Relaxed structures: I-42d CuInS2(110) on F-43m LuNiSb(110)

2 cells of CuInS2(110) on 3 of LuNiSb(110), with [1-10] along [1-1-2]; the film is strained by −2.4% and −3.3% in the plane and +3.1% along its normal. The learned potential PET-MAD placed the film on the substrate, for up to three pairs of terminations. DFT then relaxed up to 6 Å on each side of the interface, with the rest of the substrate held and the rest of the film rigid, and the same atoms of each slab alone.

The interface (24 Cu, 24 In, 33 Lu, 33 Ni, 48 S and 33 Sb atoms), relaxed in r2SCAN+rVV10:
195
Lattice="4.3831 6.1986 0 -8.7661 6.1986 0 0 0 60.48" pbc="T T F"
Sb -4.384 3.116 6.941
Sb -0.001 3.116 6.941
Sb -4.384 9.315 6.941
Lu 0 0.015 7.028
Lu -4.383 6.213 7.028
Lu 0 6.213 7.028
Ni -2.191 4.602 7.177
Ni 2.192 4.602 7.177
Ni -2.191 10.8 7.177
Ni 0 1.529 9.232
Lu -2.192 3.095 9.207
Sb -6.575 6.21 9.218
Sb -2.192 6.21 9.218
Sb 2.191 6.21 9.218
Ni -4.383 7.728 9.232
Ni 0 7.728 9.232
Lu -6.575 9.293 9.207
Lu -2.192 9.293 9.207
Sb 0 3.094 11.416
Ni -6.575 4.648 11.411
Ni -2.192 4.648 11.411
Ni 2.191 4.648 11.411
Lu -4.383 6.194 11.418
Lu 0 6.194 11.418
Sb -4.383 9.293 11.416
Sb 0 9.293 11.416
Lu -4.383 12.393 11.418
Ni 0 1.55 13.601
Lu -2.192 3.099 13.601
Lu 2.192 3.099 13.601
Sb -6.575 6.199 13.601
Sb -2.192 6.199 13.601
Sb 2.192 6.199 13.601
Ni -4.383 7.748 13.601
Ni 0 7.748 13.601
Lu -2.191 9.298 13.601
Lu 0 0 15.793
Sb -4.383 3.099 15.793
Sb 0 3.099 15.793
Ni -6.575 4.649 15.793
Ni -2.192 4.649 15.793
Ni 2.192 4.649 15.793
Lu -4.383 6.199 15.793
Lu 0 6.199 15.793
Sb -4.383 9.298 15.793
Ni 0 1.55 17.984
Lu -2.192 3.099 17.984
Lu 2.192 3.099 17.984
Sb -6.575 6.199 17.984
Sb -2.192 6.199 17.984
Sb 2.192 6.199 17.984
Ni -4.383 7.748 17.984
Ni 0 7.748 17.984
Lu -2.191 9.298 17.984
Lu 0 0 20.176
Sb -4.383 3.099 20.176
Sb 0 3.099 20.176
Ni -6.575 4.649 20.176
Ni -2.192 4.649 20.176
Ni 2.192 4.649 20.176
Lu -4.383 6.199 20.176
Lu 0 6.199 20.176
Sb -4.383 9.298 20.176
Ni 0 1.55 22.367
Lu -2.192 3.099 22.367
Lu 2.192 3.099 22.367
Sb -6.575 6.199 22.367
Sb -2.192 6.199 22.367
Sb 2.192 6.199 22.367
Ni -4.383 7.748 22.367
Ni 0 7.748 22.367
Lu -2.191 9.298 22.367
Sb -4.377 3.097 24.545
Sb 0.006 3.091 24.526
Ni -6.578 4.655 24.533
Ni -2.187 4.655 24.538
Ni 2.184 4.653 24.539
Sb -4.405 9.298 24.53
Lu -4.387 6.197 24.567
Lu -0.003 6.199 24.578
Lu 4.377 6.191 24.578
Lu -2.134 3.057 26.684
Lu 2.147 3.076 26.721
Ni -4.39 7.744 26.746
Lu -2.208 9.259 26.658
Ni 0 1.502 26.766
Sb -6.569 6.204 26.777
Sb -2.202 6.19 26.773
Sb 2.155 6.195 26.776
Ni -0.008 7.74 26.821
Sb -4.354 3.338 28.672
Ni -6.506 4.632 28.778
Ni -2.231 4.633 28.807
Ni 2.111 4.666 28.766
Sb -4.353 9.446 28.763
Sb -0.087 3.115 28.921
Lu 4.332 6.219 29.138
Lu -0.092 6.244 29.229
Lu -4.329 6.415 29.184
S -2.395 5.657 30.844
S 0.088 8.259 30.968
In 2.134 4.779 31.216
In -6.364 5.087 31.178
Cu 0.187 1.975 31.266
S -6.276 8.372 31.341
Cu -1.991 7.691 31.633
S -4.407 12.131 31.797
Cu -1.281 5.118 32.806
S -0.977 2.827 33.073
In 1.224 7.912 33.19
S -3.097 8.795 33.232
S 0.976 5.475 33.363
S -5.322 5.34 33.499
In -5.365 7.777 33.49
Cu -3.201 11.092 33.542
S -2.108 5.541 35.099
In -0.02 1.893 35.209
Cu 2.121 4.879 35.219
In -2.064 7.982 35.339
S 0.261 8.746 35.346
S -4.475 11.802 35.256
S -6.441 8.822 35.443
Cu -4.202 4.793 35.457
S -5.325 5.72 37.166
S 1.25 5.72 37.166
In -1.07 4.899 37.285
Cu -5.438 7.991 37.287
Cu 1.137 7.991 37.287
In -3.261 11.098 37.285
S -1.068 2.439 37.406
S -3.259 8.637 37.406
S -6.549 8.638 39.168
S 0.026 8.638 39.168
Cu 0.04 1.79 39.291
In -4.356 4.9 39.289
In 2.219 4.9 39.289
Cu -2.152 7.989 39.291
S -2.035 5.719 39.408
S -4.227 11.918 39.408
S -0.942 2.621 41.172
S -3.133 8.819 41.172
Cu -1.055 4.891 41.293
In -5.453 7.999 41.291
In 1.122 7.999 41.291
Cu -3.247 11.09 41.293
S -5.451 5.538 41.412
S 1.124 5.538 41.412
S -2.166 5.538 43.175
S -4.357 11.737 43.175
In 0.027 1.801 43.295
Cu -4.343 4.889 43.298
Cu 2.231 4.89 43.298
In -2.164 7.999 43.295
S -6.419 8.818 43.415
S 0.156 8.818 43.415
S -5.325 5.72 45.178
S 1.25 5.72 45.178
In -1.07 4.899 45.297
Cu -5.438 7.991 45.3
Cu 1.137 7.991 45.3
In -3.261 11.098 45.297
S -1.068 2.439 45.419
S -3.259 8.637 45.419
S -6.549 8.638 47.181
S 0.026 8.638 47.181
Cu 0.04 1.79 47.304
In -4.356 4.9 47.301
In 2.219 4.9 47.301
Cu -2.152 7.989 47.304
S -2.035 5.719 47.421
S -4.227 11.918 47.421
S -0.93 2.6 49.183
S -3.121 8.799 49.183
Cu -1.03 4.877 49.281
In -5.451 8.018 49.296
In 1.124 8.018 49.296
Cu -3.221 11.075 49.281
S -5.429 5.554 49.447
S 1.146 5.554 49.447
S -2.214 5.472 51.141
S -4.406 11.67 51.141
In 0.02 1.706 51.303
In -2.172 7.905 51.303
S -6.468 8.877 51.372
S 0.107 8.877 51.372
Cu -4.489 5.016 51.504
Cu 2.086 5.016 51.504
Cu -5.118 7.728 52.686
Cu 1.457 7.728 52.686
In -0.588 4.743 52.813
In -2.78 10.942 52.813
S -0.998 2.425 53.422
S -3.189 8.624 53.422
S -5.153 5.715 53.558
S 1.421 5.715 53.558

The strained slab of I-42d CuInS2(110) alone (24 Cu, 24 In and 48 S atoms), relaxed in r2SCAN+rVV10:
96
Lattice="4.3831 6.1986 0 -8.7661 6.1986 0 0 0 35.84" pbc="T T F"
S -1.885 5.706 6.653
S -4.077 11.905 6.653
S -6.506 8.598 6.785
S 0.069 8.598 6.786
In -3.901 4.723 7.376
In 2.673 4.723 7.376
Cu 0.333 1.518 7.516
Cu -1.858 7.717 7.516
Cu -1.223 4.985 8.698
Cu -3.415 11.183 8.697
S -1.008 2.655 8.847
S -3.2 8.853 8.847
In -5.478 7.881 8.91
In 1.097 7.881 8.91
S -5.53 5.438 9.06
S 1.044 5.438 9.061
S -2.177 5.521 10.761
S -4.368 11.719 10.761
In 0.011 1.786 10.924
Cu -4.356 4.848 10.93
Cu 2.22 4.848 10.93
In -2.18 7.985 10.923
S -6.429 8.773 11.03
S 0.146 8.774 11.03
S -5.353 5.691 12.793
S 1.221 5.691 12.793
In -1.098 4.87 12.912
Cu -5.467 7.961 12.914
Cu 1.108 7.961 12.914
In -3.29 11.069 12.912
S -1.096 2.409 13.034
S -3.288 8.608 13.034
S -6.577 8.608 14.796
S -0.003 8.608 14.796
Cu 0.011 1.761 14.919
In -4.384 4.871 14.916
In 2.19 4.871 14.916
Cu -2.181 7.96 14.919
S -2.064 5.69 15.036
S -4.256 11.888 15.036
S -0.97 2.591 16.799
S -3.162 8.79 16.799
Cu -1.084 4.862 16.921
In -5.481 7.969 16.919
In 1.093 7.969 16.919
Cu -3.275 11.061 16.921
S -5.479 5.509 17.04
S 1.095 5.509 17.04
S -2.194 5.509 18.802
S -4.386 11.708 18.802
In -0.001 1.771 18.922
Cu -4.372 4.86 18.925
Cu 2.203 4.86 18.925
In -2.193 7.97 18.922
S -6.447 8.789 19.042
S 0.127 8.789 19.042
S -5.353 5.691 20.806
S 1.221 5.691 20.806
In -1.098 4.87 20.925
Cu -5.467 7.961 20.927
Cu 1.108 7.961 20.927
In -3.29 11.069 20.925
S -1.096 2.409 21.046
S -3.288 8.608 21.046
S -6.577 8.608 22.808
S -0.003 8.608 22.808
Cu 0.011 1.761 22.931
In -4.384 4.871 22.929
In 2.19 4.871 22.929
Cu -2.181 7.96 22.931
S -2.064 5.69 23.049
S -4.256 11.888 23.049
S -0.958 2.571 24.811
S -3.15 8.77 24.811
Cu -1.058 4.847 24.908
In -5.48 7.988 24.923
In 1.095 7.988 24.923
Cu -3.25 11.046 24.908
S -5.458 5.525 25.075
S 1.117 5.525 25.075
S -2.243 5.442 26.769
S -4.435 11.641 26.769
In -0.009 1.677 26.93
In -2.2 7.876 26.93
S -6.497 8.848 27
S 0.078 8.848 27
Cu -4.518 4.986 27.132
Cu 2.057 4.986 27.132
Cu -5.146 7.699 28.314
Cu 1.428 7.699 28.314
In -0.617 4.714 28.44
In -2.808 10.912 28.44
S -1.026 2.396 29.05
S -3.218 8.595 29.05
S -5.182 5.686 29.186
S 1.393 5.686 29.186
